Relaxed structures: amorphous SiO2/HfO2 with an oxide layer of 50% Nb and 50% Te

Each slab has the added oxide between SiO2 below and HfO2 above. Learned potentials melted, quenched and relaxed it. DFT then relaxed only its middle, for up to 12 steps.

A slab (Hf24Nb4O114Si24Te4), relaxed in r2SCAN:
170
Lattice="10.5 0 0 0 10.5 0 0 0 30" pbc="T T F"
O 8.393 4.509 5.18
O 8.244 7.063 5.17
O 7.973 9.884 5.255
O 0.347 5.81 5.391
O 7.394 2.097 5.522
O 5.726 4.216 5.655
O 3.001 4.612 5.684
Si 9.213 5.822 5.706
O 9.852 1.128 5.858
Si 8.248 0.815 6.031
Si 7.237 3.66 5.959
Si 8.273 8.459 6.011
O 0.649 3.451 6.102
Si 1.443 4.853 6.195
O 4.195 2.248 6.291
Si 4.308 3.884 6.378
O 9.821 8.393 6.448
Si 0.405 1.994 6.738
O 1.873 1.411 6.989
O 9.158 5.789 7.333
O 1.326 9.439 7.258
Si 3.43 1.327 7.379
O 7.431 8.527 7.427
O 3.8 10.243 7.483
O 7.784 0.582 7.585
O 7.485 3.846 7.572
O 1.698 5.361 7.725
Si 0.031 8.687 7.851
O 4.382 4.26 7.982
O 3.086 7.684 8.046
O 10.147 2.132 8.134
Si 2.68 9.255 8.106
Si 8.338 4.94 8.43
Si 7.905 9.722 8.465
Si 1.965 6.646 8.664
O 0.535 7.417 8.721
O 9.495 9.501 8.795
O 3.798 1.893 8.851
O 7.364 5.965 9.246
Si 4.418 3.328 9.374
O 9.203 4.154 9.52
Si 10.19 2.875 9.565
O 2.351 9.422 9.702
O 7.041 9.711 9.802
O 1.116 3.528 9.941
O 2.423 6.035 10.036
O 5.863 3.245 10.163
O 9.751 1.774 10.633
O 3.503 3.889 10.616
Si 2.037 4.606 10.699
Si 7.123 6.333 10.806
O 5.601 6.791 11.222
O 8.024 7.65 11.184
Si 2.23 8.968 11.267
Si 7.481 9.195 11.288
Si 6.617 3.508 11.614
O 7.404 4.942 11.602
O 1.164 7.799 11.672
O 3.667 8.471 11.809
Si 8.929 1.33 11.95
O 8.544 10.25 11.851
O 7.616 2.288 11.985
O 1.799 10.367 11.951
O 1.41 5.128 12.091
O 6.151 9.197 12.2
Si 5.104 7.959 12.273
Si 0.982 6.589 12.792
O 5.608 3.586 12.893
O 9.902 1.388 13.23
Te 4.034 4.624 13.329
O 9.924 6.446 13.26
O 3.007 3.105 13.38
Nb 0.978 0.268 13.604
O 5.099 7.362 13.787
O 1.954 6.786 14.054
O 0.797 9.159 14.32
O 2.232 1.106 14.572
O 7.472 7.813 14.789
Nb 8.99 6.741 14.937
O 0.99 3.967 15.037
O 4.075 4.468 15.21
Nb 2.346 2.996 15.418
Te 5.58 7.975 15.614
Te 7.299 2.675 15.78
O 8.345 5.338 15.868
Nb 1.74 7.675 15.915
O 8.354 1.115 15.958
O 3.744 7.379 15.987
O 10.261 7.446 15.993
O 5.837 6.331 16.526
Te 10.241 0.718 16.642
O 5.781 2.042 16.594
O 1.384 1.866 16.752
O 1.743 9.214 16.885
O 1.843 6.219 17.068
O 2.924 3.629 17.199
Hf 3.86 5.437 17.198
O 7.763 3.43 17.451
Hf 7.358 5.544 17.817
O 9.913 1.936 18.096
O 10.011 10.031 18.095
O 8.113 7.259 18.211
O 5.511 4.484 18.41
Hf 1.492 2.718 18.728
O 4.788 1.031 18.822
Hf 6.314 2.287 18.801
O 7.211 0.403 18.863
O 0.455 4.469 18.87
O 2.813 7.842 18.913
O 2.117 0.825 19.012
O 3.22 5.346 19.049
O 5.662 8.488 18.954
Hf 1.498 9.394 19.06
O 0.172 7.801 19.264
Hf 1.397 6.243 19.464
Hf 9.187 0.76 19.738
O 8.044 5.255 19.667
Si 6.592 9.589 19.692
O 8.076 2.476 19.968
O 2.92 2.959 20.198
Hf 8.827 7.259 20.189
Hf 9.473 3.984 20.301
O 8.105 9.25 20.284
Hf 3.716 1.028 20.393
Hf 4.429 4.479 20.381
Hf 4.161 8.016 20.428
O 0.221 2.351 20.472
O 0.198 10.157 20.54
O 5.471 2.715 20.662
O 2.9 9.654 20.675
O 5.234 6.269 20.786
O 10.323 5.846 20.882
O 5.569 9.799 20.994
O 2.33 6.654 21.194
O 7.646 6.984 21.871
O 9.913 8.031 22.064
O 9.396 3.867 22.286
O 4.261 4.395 22.401
O 6.892 1.013 22.51
O 9.599 1.117 22.538
O 6.79 4.46 22.519
O 4.329 7.865 22.525
Hf 0.187 9.925 22.475
O 4.279 1.015 22.561
O 1.507 4.487 22.744
Hf 0.838 6.484 22.726
Hf 5.769 2.741 22.896
Hf 5.875 6.275 22.926
Hf 0.437 2.686 23.003
O 1.579 0.829 23.068
Hf 5.676 9.954 23.239
O 1.601 8.432 23.274
Hf 8.45 7.696 23.598
O 6.474 8.223 23.728
Hf 8.361 4.388 23.922
O 9.754 6.121 23.934
Hf 3.055 4.49 24.046
O 9.189 9.596 24.037
Hf 8.229 1.075 24.075
Hf 3.155 1.211 24.207
Hf 3.295 7.837 24.183
O 4.402 2.812 24.437
O 7.123 2.827 24.405
O 4.48 6.103 24.445
O 7.324 6.062 24.424
O 2.026 6.246 24.487
O 9.598 2.744 24.556
O 1.924 2.82 24.609
O 3.856 9.792 24.632
O 6.613 0.132 24.814

A slab (Hf24Nb4O114Si24Te4), relaxed in r2SCAN:
170
Lattice="10.5 0 0 0 10.5 0 0 0 30" pbc="T T F"
O 4.413 2.258 5.254
O 3.94 5.146 5.304
O 2.058 3.404 5.443
O 4.41 7.723 5.559
O 5.436 10.142 5.646
O 2.868 0.084 5.715
O 1.858 6.798 5.714
Si 3.628 3.621 5.788
O 9.622 7.086 5.762
O 7.02 7.79 5.92
Si 4.308 0.776 6.003
O 0.536 1.276 5.952
Si 3.434 6.524 6.04
O 0.703 9.109 6.133
Si 5.616 8.594 6.209
O 10.113 3.799 6.284
Si 0.883 2.815 6.372
O 7.891 5.193 6.393
Si 0.564 7.515 6.39
Si 8.194 6.815 6.514
Si 1.424 10.497 6.451
O 8.135 2.381 7.105
Si 8.693 3.921 7.057
O 3.928 3.719 7.377
O 4.317 1.161 7.595
O 3.536 6.479 7.65
O 5.439 8.671 7.826
O 1.507 2.741 7.889
O 0.491 7.145 7.987
O 1.609 0.13 8.073
O 6.822 0.281 8.123
O 8.406 7.182 8.094
Si 4.563 2.6 8.332
Si 7.302 1.797 8.389
O 6.127 2.892 8.429
O 8.848 4.271 8.618
Si 1.221 1.483 8.876
Si 9.74 7.282 9.033
Si 6.03 9.64 8.977
O 10.135 1.547 9.079
Si 3.657 6.547 9.232
O 5.235 6.568 9.71
O 9.839 8.74 9.739
O 4.085 2.658 9.845
O 7.819 1.717 9.938
O 3.042 5.216 9.934
O 2.774 7.77 9.889
O 4.823 10.15 9.95
O 7.083 8.93 9.979
Si 8.818 4.687 10.167
O 9.685 6.095 10.179
O 1.861 1.577 10.361
Si 9.342 1.796 10.461
O 7.301 5.006 10.663
O 9.478 3.378 10.967
Si 6.029 5.964 11.017
Si 3.168 2.23 11.085
Si 9.969 9.345 11.242
O 9.822 0.496 11.359
Si 3.273 5.102 11.544
Si 2.372 7.977 11.468
Si 7.09 8.707 11.589
Si 4.566 10.136 11.57
O 0.901 8.693 11.747
O 2.794 3.584 11.936
O 4.875 5.187 11.863
O 6.604 7.199 11.895
O 3.941 1.096 11.956
O 3.501 8.998 12.028
O 2.498 6.454 12.137
O 8.645 8.848 12.086
O 6.025 9.774 12.229
Te 0.129 5.3 14.129
O 9.236 4.211 14.817
O 1.583 4.702 15.109
O 0.055 6.794 15.24
Te 9.248 9.394 15.246
O 7.858 0.1 15.337
O 2.581 7.462 16.048
O 4.852 1.163 16.216
O 2.3 1.867 16.416
O 7.314 2.592 16.357
O 5.292 7.204 16.478
O 10.466 10.123 16.519
O 8.746 8.225 16.636
Te 3.836 2.971 16.704
Nb 8.672 4.064 16.741
O 7.507 5.499 16.67
Nb 6.564 0.942 16.816
O 9.913 2.276 16.83
Hf 1.402 5.984 16.92
O 10.232 4.881 17.29
Te 3.845 8.058 17.317
Nb 0.807 1.431 17.5
O 2.716 4.445 17.469
O 6.574 9.554 17.46
Hf 7.029 7.318 17.574
O 0.545 7.318 18.358
Hf 10.018 9.037 18.383
O 2.992 6.724 18.468
O 4.05 2.639 18.554
O 1.203 10.252 18.607
O 6.293 1.354 18.65
O 5.442 4.972 18.686
O 8.226 3.436 18.768
O 8.078 6.13 19.037
O 5.502 7.703 19.032
O 8.813 0.428 19.119
O 1.172 2.284 19.085
O 8.214 8.448 19.055
Hf 3.522 4.788 19.438
Hf 6.877 9.963 19.524
Nb 6.969 4.636 19.625
O 1.524 4.952 19.911
O 4.88 10.143 20.051
Hf 1.381 6.984 20.371
O 10.496 8.723 20.415
Hf 4.88 1.747 20.45
Hf 8.569 2.016 20.485
O 2.68 8.645 20.631
Hf 1.46 10.25 20.596
O 6.526 3.199 20.741
Hf 8.397 7.282 20.736
O 3.459 3.383 20.832
Hf 4.739 8.168 20.819
Hf 1.231 3.165 20.915
O 9.836 3.482 20.958
O 3.457 6.269 21.011
O 6.876 0.845 21.127
O 6.777 8.611 21.125
O 3.015 0.903 21.151
O 10.388 0.944 21.179
O 6.89 5.901 21.169
O 10.145 6.289 21.191
O 1.465 2.086 22.784
O 4.966 2.084 22.782
O 8.467 2.084 22.782
O 1.465 7.337 22.792
O 4.965 7.335 22.786
O 8.47 7.334 22.789
O 1.467 4.811 22.984
O 4.966 4.81 22.983
O 8.469 4.809 22.982
O 1.468 10.059 22.981
O 4.968 10.058 22.979
O 8.471 10.057 22.982
Hf 3.218 0.674 23.267
Hf 6.72 0.672 23.266
Hf 10.219 0.674 23.268
Hf 3.217 5.925 23.275
Hf 6.718 5.923 23.273
Hf 10.218 5.925 23.276
Hf 1.467 3.337 24.37
Hf 4.967 3.335 24.368
Hf 8.468 3.335 24.368
Hf 1.468 8.59 24.374
Hf 4.968 8.588 24.37
Hf 8.47 8.587 24.372
O 3.22 2.043 24.738
O 6.718 2.043 24.736
O 10.215 2.042 24.741
O 3.223 7.294 24.746
O 6.715 7.295 24.741
O 3.216 4.483 24.798
O 6.718 4.483 24.796
O 10.218 4.482 24.798
O 10.216 7.292 24.75
O 3.217 9.736 24.794
O 6.719 9.735 24.793
O 10.22 9.734 24.797

A slab (Hf24Nb4O114Si24Te4), relaxed in r2SCAN:
170
Lattice="10.5 0 0 0 10.5 0 0 0 30" pbc="T T F"
O 0.461 9.756 5.247
O 0.655 1.933 5.353
O 9.621 7.134 5.443
O 3.019 0.403 5.68
O 9.746 4.379 5.747
Si 1.363 0.512 5.857
Si 9.87 8.713 5.941
O 8.379 9.39 5.931
Si 10.28 2.947 6.338
Si 9.252 5.818 6.39
O 5.738 10.232 6.36
Si 4.124 10.233 6.738
O 7.651 5.815 6.796
O 3.642 8.702 6.798
O 8.962 2.128 6.876
O 4.944 6.432 6.874
Si 7.14 9.61 6.988
O 2.16 6.698 7.337
O 0.056 8.493 7.394
O 1.25 0.537 7.473
Si 3.674 7.267 7.509
Si 6.43 6.566 7.588
O 0.745 3.134 7.653
O 10.139 5.967 7.747
O 6.796 8.162 7.652
Si 0.728 7.141 7.989
O 7.773 0.113 8.101
O 4.055 0.388 8.231
Si 8.644 1.46 8.328
Si 0.999 1.764 8.51
O 10.076 1.313 9.128
O 6.143 5.999 9.11
O 3.961 7.389 9.104
O 7.816 2.349 9.43
O 2.253 1.88 9.504
O 0.749 7.28 9.6
Si 3.416 0.701 9.67
O 3.885 4.961 9.988
Si 4.8 6.285 9.971
O 2.674 9.946 10.384
O 9.282 8.821 10.6
O 4.471 1.292 10.745
Si 10.111 7.423 10.762
O 9.216 6.101 10.945
Si 8.089 2.306 11.046
Te 2.339 4.493 11.116
O 8.769 0.875 11.398
O 5.267 6.831 11.396
O 8.87 3.628 11.545
Si 9.476 9.981 11.746
O 6.749 2.263 11.949
Si 2.111 10.048 11.923
O 0.537 10.293 11.924
O 3.659 3.446 11.982
O 2.631 6.176 11.974
O 0.405 7.573 12.142
Si 3.929 1.874 12.184
Si 8.798 5.125 12.216
O 2.688 0.913 12.584
O 7.28 5.577 12.623
O 1.35 3.892 12.756
Si 6.057 6.627 12.789
Si 1.814 7.302 12.85
O 2.579 8.739 12.764
O 8.895 9.377 13.135
O 6.565 8.122 13.17
O 4.847 1.803 13.508
Si 6.461 1.775 13.462
O 9.762 5.223 13.502
O 6.825 0.247 13.783
O 5 6.073 13.879
Si 7.46 9.265 13.868
O 1.511 6.731 14.318
Nb 0.998 4.662 14.412
O 7.102 2.845 14.494
O 2.946 4.629 14.944
Si 4.278 5.504 15.216
O 7.628 8.861 15.414
O 0.486 3.271 15.51
O 3.023 9.745 15.775
Te 3.084 1.189 15.909
O 5.407 4.658 16.048
O 3.895 6.806 16.149
O 0.111 5.555 16.174
Te 10.436 7.423 16.215
Te 6.809 3.349 16.349
O 8.189 4.582 16.453
O 4.634 1.373 16.93
O 8.949 2.094 16.928
Nb 3.652 8.463 17.031
O 5.39 8.891 16.966
O 1.673 1.105 17.085
Nb 9.945 3.668 17.253
O 8.818 7.333 17.333
O 1.445 7.592 17.344
Nb 7.448 8.942 17.322
O 8.82 10.05 17.562
O 0.77 3.079 18.5
O 6.655 10.357 18.64
O 3.341 10.229 18.715
O 10.287 5.384 18.765
Hf 8.417 1.233 18.903
O 8.863 3.342 18.937
O 3.564 7.722 18.856
O 6.903 7.802 18.915
O 6.604 2.374 18.962
O 3.354 5.278 19.043
O 6.866 5.293 19.045
Hf 1.727 1.187 19.142
O 3.386 2.421 19.074
Hf 4.989 1.158 19.194
Hf 1.557 6.437 19.331
O 10.31 0.653 19.356
Hf 8.636 6.469 19.43
Hf 5.119 6.229 19.457
O 10.363 7.842 19.466
Hf 10.291 3.72 20.439
Hf 6.988 3.735 20.49
Hf 3.283 3.79 20.541
Hf 3.343 9.039 20.509
O 8.374 10.267 20.541
Hf 6.772 9.097 20.564
Hf 10.231 9.424 20.612
O 1.471 4.927 20.68
O 1.662 10.153 20.653
O 5.048 10.201 20.691
O 5.117 4.847 20.831
O 1.546 2.396 20.938
O 8.685 5.022 20.864
O 1.933 7.538 20.949
O 5.114 7.616 20.943
O 8.559 2.346 21.005
O 5.066 2.354 20.963
O 8.397 7.723 21.018
O 3.331 3.546 22.631
O 6.833 3.547 22.631
O 10.334 3.545 22.633
O 3.334 8.797 22.629
O 6.837 8.798 22.628
O 10.336 8.798 22.627
O 3.333 1.019 22.824
O 6.835 1.021 22.825
O 10.333 1.018 22.827
O 3.334 6.27 22.826
O 6.831 6.269 22.826
O 10.331 6.27 22.828
Hf 1.583 2.134 23.115
Hf 5.084 2.134 23.113
Hf 8.585 2.135 23.116
Hf 1.583 7.383 23.111
Hf 5.083 7.385 23.112
Hf 8.581 7.383 23.113
Hf 3.333 4.797 24.215
Hf 6.831 4.797 24.215
Hf 10.332 4.797 24.217
Hf 3.333 10.048 24.213
Hf 6.834 10.048 24.213
Hf 10.333 10.045 24.214
O 1.584 0.693 24.641
O 5.083 0.694 24.637
O 8.582 0.694 24.642
O 1.583 3.502 24.588
O 5.082 3.501 24.585
O 8.584 3.503 24.588
O 1.583 5.943 24.639
O 5.082 5.943 24.64
O 8.579 5.943 24.642
O 1.583 8.752 24.582
O 5.085 8.753 24.583
O 8.583 8.752 24.584

A slab (Hf24Nb4O114Si24Te4), relaxed in r2SCAN:
170
Lattice="10.5 0 0 0 10.5 0 0 0 30" pbc="T T F"
O 3.448 8.718 5.253
O 0.634 7.739 5.407
O 6.03 9.548 5.382
O 8.596 8.468 5.741
O 4.009 0.845 5.849
O 7.993 0.663 6.014
Si 2.166 7.961 5.978
Si 4.506 9.771 5.964
O 9.42 3.087 6.132
O 9.349 5.873 6.224
O 2.666 6.396 6.205
Si 7.485 9.611 6.155
O 3.148 3.468 6.316
Si 9.773 7.464 6.297
O 10.472 0.589 6.398
Si 9.185 1.55 6.692
Si 3.411 1.947 6.911
Si 9.834 4.478 6.938
Si 2.521 4.906 6.913
O 0.948 4.583 7.086
O 1.863 9.152 7.093
Si 1.078 0.036 7.454
O 2.069 1.305 7.57
O 4.611 9.432 7.561
O 7.209 9.273 7.718
O 10.144 7.732 7.874
O 4.399 2.02 8.209
O 8.902 1.745 8.292
O 3.348 5.159 8.27
O 9.188 4.302 8.426
Si 5.838 8.989 8.516
O 0.243 10.16 8.794
O 5.655 7.423 8.904
Si 10.496 8.616 9.179
Si 9.264 2.93 9.339
Si 3.87 2.025 9.77
O 0.285 2.667 9.818
Si 3.641 5.029 9.845
O 1.354 8.035 9.844
O 5.918 9.821 9.863
O 2.505 1.187 10.109
O 3.484 3.496 10.214
O 5.175 5.357 10.237
O 9.264 8.509 10.212
Si 6.035 6.721 10.355
O 7.652 6.458 10.548
O 8.3 2.902 10.688
O 2.533 5.846 10.688
O 4.982 1.478 10.794
Si 1.226 1.837 10.844
Si 1.48 7.002 11.085
Si 8.965 7.232 11.176
Si 5.317 10.458 11.191
O 10.433 6.454 11.303
O 0.334 0.661 11.576
O 5.459 7.543 11.63
O 3.988 9.674 11.734
O 1.695 2.901 11.986
Si 8.421 2.882 12.313
O 6.468 10.456 12.293
O 2.162 7.771 12.368
O 8.56 7.742 12.626
O 9.786 3.583 12.727
O 8.629 1.209 12.901
Te 4.022 8.178 12.926
Si 10.296 0.578 13.104
O 7.186 3.428 13.192
Si 0.782 3.188 13.283
Si 7.258 0.343 13.616
O 0.596 1.707 13.936
O 10.325 9.729 13.924
O 1.272 4.303 14.28
O 4.078 9.698 14.316
O 7.691 9.589 14.436
O 6.449 1.39 14.516
Nb 8.584 7.823 14.537
O 9.79 6.263 14.592
Si 6.621 3.016 14.718
O 7.016 6.99 14.997
O 5.255 3.625 15.237
O 3.01 1.869 15.362
O 9.328 1.168 15.637
Nb 0.574 5.465 15.696
Nb 3.581 0.228 15.822
O 7.767 3.249 15.867
O 4.342 6.756 15.955
O 9.458 8.378 16.125
Hf 10.47 10.061 16.085
O 1.686 6.864 16.152
O 1.969 10 16.382
O 2.308 4.384 16.698
Te 6.103 6.506 16.729
Hf 3.957 3.151 16.806
O 4.801 1.063 17.034
Te 8.201 1.734 17.058
O 10.164 5.085 17.224
O 5.921 8.257 17.314
Nb 3.108 6.079 17.355
O 4.606 4.885 17.629
O 9.815 0.065 17.876
O 9.415 2.628 18.151
O 3.669 2.587 18.743
O 3.837 7.06 18.812
O 6.559 2.575 18.905
O 1.664 6.016 18.896
O 6.611 6.58 19.102
O 4.074 9.886 19.103
O 1.101 2.931 19.244
Hf 0.066 4.694 19.239
O 6.601 10.062 19.162
Hf 5.098 1.163 19.264
Te 0.201 8.257 19.314
O 1.372 10.039 19.291
Hf 5.426 8.312 19.394
Hf 0.054 1.18 19.458
O 9.629 6.682 19.837
O 8.835 4.424 20.212
O 9.496 9.32 20.265
O 8.89 1.382 20.553
Hf 2.65 2.994 20.627
Hf 7.487 2.975 20.599
Hf 7.731 6.228 20.634
O 3.743 4.654 20.728
Hf 2.827 6.357 20.661
Hf 2.799 9.941 20.705
Hf 7.755 10.138 20.742
O 3.79 1.244 20.875
O 1.295 8.05 20.919
O 3.937 8.165 21.007
O 1.175 4.752 21.093
O 6.779 8.218 21.081
O 1.234 1.209 21.176
O 6.384 1.211 21.156
O 6.534 4.684 21.199
O 7.644 2.946 22.794
O 2.394 2.956 22.793
O 2.397 6.444 22.788
O 7.646 6.448 22.791
O 2.396 9.947 22.792
O 7.647 9.942 22.793
O 5.119 2.945 22.987
O 10.367 2.95 22.984
O 5.121 6.445 22.984
O 10.37 6.448 22.981
O 5.121 9.944 22.984
O 10.372 9.95 22.987
Hf 0.985 1.201 23.277
Hf 6.236 1.194 23.278
Hf 0.988 4.699 23.274
Hf 6.236 4.696 23.277
Hf 0.988 8.196 23.272
Hf 6.239 8.194 23.277
Hf 3.651 2.947 24.375
Hf 8.901 2.947 24.377
Hf 3.652 6.444 24.373
Hf 8.904 6.445 24.374
Hf 3.652 9.944 24.375
Hf 8.902 9.945 24.376
O 2.358 1.202 24.746
O 7.608 1.196 24.747
O 2.359 4.702 24.75
O 7.611 4.699 24.747
O 2.36 8.196 24.744
O 4.798 1.193 24.8
O 10.049 1.198 24.802
O 4.801 4.695 24.801
O 10.052 4.697 24.8
O 4.801 8.194 24.801
O 7.611 8.197 24.751
O 10.052 8.195 24.797

A slab (Hf24Nb4O114Si24Te4), relaxed in r2SCAN:
170
Lattice="10.5 0 0 0 10.5 0 0 0 30" pbc="T T F"
O 6.463 9.793 5.318
O 0.962 0.732 5.372
O 8.982 10.395 5.379
O 3.79 0.089 5.6
O 9.45 2.54 5.62
O 8.366 7.775 5.556
O 7.145 3.904 5.699
O 9.337 5.275 5.929
Si 7.912 9.303 5.897
Si 9.97 1.032 5.98
O 4.889 5.607 6.003
O 4.597 8.189 6.047
Si 2.286 0.317 6.236
O 4.737 3.018 6.242
Si 5.062 9.721 6.157
Si 8.681 3.822 6.267
Si 5.747 4.28 6.434
Si 9.066 6.73 6.611
Si 4.341 6.861 6.907
O 0.046 7.358 6.941
O 1.889 9.407 6.948
O 2.49 1.681 7.11
O 2.732 6.909 7.253
Si 3.699 2.698 7.432
Si 1.471 7.931 7.505
O 7.829 9.237 7.531
O 9.979 0.842 7.595
O 5.452 10.163 7.696
O 8.748 3.639 7.887
O 8.011 6.479 7.871
O 3.157 4.156 7.972
O 6.177 4.528 7.985
O 5.326 6.929 8.217
O 0.675 4.201 8.611
Si 6.609 5.971 8.591
Si 6.807 9.943 8.586
O 4.516 2.015 8.651
O 7.73 0.683 9.109
Si 9.37 0.774 9.106
Si 9.74 3.697 9.15
O 1.247 8.094 9.076
Si 2.158 4.272 9.254
O 9.748 2.204 9.812
O 6.336 9.026 9.831
O 10.003 9.985 9.895
O 2.454 2.91 10.08
O 6.841 5.936 10.148
Si 3.837 2.053 10.152
O 9.346 4.858 10.199
O 2.357 5.515 10.313
Si 0.46 8.72 10.318
O 3.38 0.617 10.677
O 10.063 7.479 10.945
O 4.88 2.782 11.18
O 1.607 9.214 11.328
Si 9.738 5.922 11.353
Si 5.901 8.988 11.404
Si 6.84 6.117 11.738
O 4.303 9.027 11.659
Si 2.976 9.978 11.775
Si 2.188 5.49 11.976
O 6.816 10.201 11.993
O 0.536 5.3 12.14
O 6.424 7.621 12.102
O 5.76 5.066 12.287
O 8.382 5.919 12.278
Si 4.697 3.854 12.396
O 3.134 4.247 12.442
O 2.582 6.658 13.003
O 2.646 0.1 13.223
Te 6.648 0.807 13.591
O 5.1 3.111 13.756
O 5.34 10.067 14.073
O 0.906 2.342 14.165
O 0.347 9.592 14.187
O 8.281 0.079 14.398
Te 9.156 8.878 14.393
Te 10.3 4.073 14.667
Nb 1.502 0.72 14.771
O 1.547 4.787 15.06
Te 2.574 6.504 15.149
O 4.403 5.995 15.198
Si 5.453 3.08 15.336
O 5.981 1.525 15.512
O 9.539 5.869 15.491
O 3.141 0.796 15.835
O 6.696 3.959 15.875
Nb 4.808 10.066 16.022
O 4.158 8.377 16.125
O 9.693 3.226 16.198
O 4.164 3.307 16.232
O 9.099 8.527 16.239
O 0.529 0.693 16.329
O 6.577 9.68 16.435
O 6.903 7.088 17.005
O 2.817 5.988 17.084
Nb 5.045 6.584 17.116
Nb 8.954 6.509 17.154
O 1.657 2.892 17.384
Hf 3.468 2.145 17.661
O 4.61 0.221 17.845
Hf 10.349 2.018 17.768
Hf 6.953 3.559 17.849
Hf 7.78 9.323 17.92
O 0.183 6.514 18.003
O 9.156 0.131 18.131
O 8.378 5.049 18.103
O 5.441 5.069 18.14
Hf 1.691 4.864 18.418
O 5.438 2.429 18.572
O 8.434 2.43 18.644
O 4.491 7.567 18.595
O 8.798 7.832 18.794
O 0.062 3.866 19.024
O 3.262 3.828 19.08
O 3.045 1.056 19.514
O 0.429 1.058 19.577
O 7.014 10.332 19.597
Hf 5.087 0.576 19.835
O 1.851 6.311 19.901
Hf 0.034 7.505 19.913
O 6.94 4.131 19.978
Hf 4.952 4.093 20.148
O 1.752 8.816 20.05
Hf 8.909 0.604 20.185
Hf 8.918 4.133 20.211
Hf 3.44 7.546 20.31
Hf 1.789 0.191 20.672
O 9.723 5.918 20.813
O 4.316 9.427 20.804
O 9.857 9.415 20.827
O 4.499 5.908 20.873
O 4.86 2.241 20.963
O 9.388 2.362 20.995
O 3.12 0.597 22.506
O 8.373 0.603 22.492
O 3.121 4.086 22.513
O 8.373 4.099 22.492
O 3.123 7.585 22.506
O 8.376 7.596 22.49
O 0.398 0.599 22.702
O 5.644 0.599 22.69
O 0.399 4.097 22.705
O 5.646 4.097 22.695
O 0.401 7.599 22.697
O 5.647 7.595 22.686
Hf 4.526 2.347 22.992
Hf 9.783 2.349 22.984
Hf 4.529 5.845 22.991
Hf 9.784 5.849 22.98
Hf 4.53 9.345 22.983
Hf 9.785 9.349 22.981
Hf 1.866 0.595 24.093
Hf 7.114 0.599 24.075
Hf 1.864 4.094 24.097
Hf 7.118 4.099 24.077
Hf 1.866 7.594 24.091
Hf 7.117 7.598 24.072
O 8.405 2.352 24.449
O 8.405 5.852 24.444
O 8.405 9.349 24.442
O 0.714 2.346 24.521
O 3.157 2.339 24.47
O 5.965 2.349 24.511
O 0.713 5.849 24.517
O 3.156 5.843 24.465
O 5.966 5.852 24.511
O 0.715 9.346 24.518
O 3.157 9.34 24.454
O 5.966 9.349 24.505
